Relaxed surfaces of CsNaS4Zr6P4Co2 (R-3m)

Miller indices refer to the conventional cell with roughly a = 3.8 Å, c = 84.0 Å. A slab's termination, or an adsorbate's site, needn't be the most stable one. Unless it was free, the lattice is the bulk crystal's, which may come from another functional.

A (0001) slab (4 Co, 2 Cs, 2 Na, 8 P, 8 S and 12 Zr atoms), relaxed in r2SCAN:
36
Lattice="3.7734 0 0 0 6.5357 0 0 0 44.0724" pbc="T T F"
Cs 0 0.018 8.43
S 1.887 1.105 10.814
S 0 4.341 10.798
Zr 0 2.196 12.292
Zr 1.887 5.43 12.286
P 0 0 13.908
P 1.887 3.269 13.92
Co 1.887 1.091 14.316
Co 0 4.356 14.339
Zr 0 2.169 15.731
Zr 1.887 5.456 15.73
P 1.887 1.091 17.221
P 0 4.356 17.205
Zr 1.887 3.272 18.657
Zr 0 6.533 18.658
S 0 2.18 20.198
S 1.887 5.446 20.199
Na 1.887 1.089 22.036
Na 0 4.357 22.036
S 1.887 3.269 23.873
S 0 6.535 23.875
Zr 0 2.181 25.415
Zr 1.887 5.442 25.416
P 1.887 1.088 26.851
P 0 4.358 26.867
Zr 0 0.009 28.341
Zr 1.887 3.258 28.342
Co 0 4.359 29.733
Co 1.887 1.087 29.756
P 0 2.179 30.164
P 1.887 5.445 30.153
Zr 1.887 3.284 31.786
Zr 0 6.519 31.78
S 1.887 1.073 33.259
S 0 4.373 33.274
Cs 0 2.161 35.642

A (0001) slab with Co2NaP4S4Zr6 beyond the crystal's formula (4 Co, 1 Cs, 2 Na, 8 P, 8 S and 12 Zr atoms), relaxed in r2SCAN:
35
Lattice="3.7734 0 0 -1.8867 3.2679 0 0 0 66.5605" pbc="T T F"
S 0 0 8.244
Zr 1.887 1.089 9.609
P 0 2.179 11.324
Co 0 0 11.699
Zr 1.887 1.089 13.117
P 0 0 14.606
Zr 0 2.179 16.053
S 1.887 1.089 17.598
Na 0 0 19.419
S 0 2.179 21.274
Zr 1.887 1.089 22.813
P 0 0 24.257
Zr 0 2.179 25.743
Co 0 0 27.159
P 1.887 1.089 27.56
Zr 0 2.179 29.178
S 0 0 30.678
Cs 1.887 1.089 33.28
S 0 2.179 35.882
Zr 0 0 37.382
P 1.887 1.089 39
Co 0 2.179 39.402
Zr 0 0 40.818
P 0 2.179 42.303
Zr 1.887 1.089 43.748
S 0 0 45.287
Na 0 2.179 47.142
S 1.887 1.089 48.963
Zr 0 0 50.508
P 0 2.179 51.954
Zr 1.887 1.089 53.444
Co 0 2.179 54.861
P 0 0 55.237
Zr 1.887 1.089 56.952
S 0 2.179 58.316
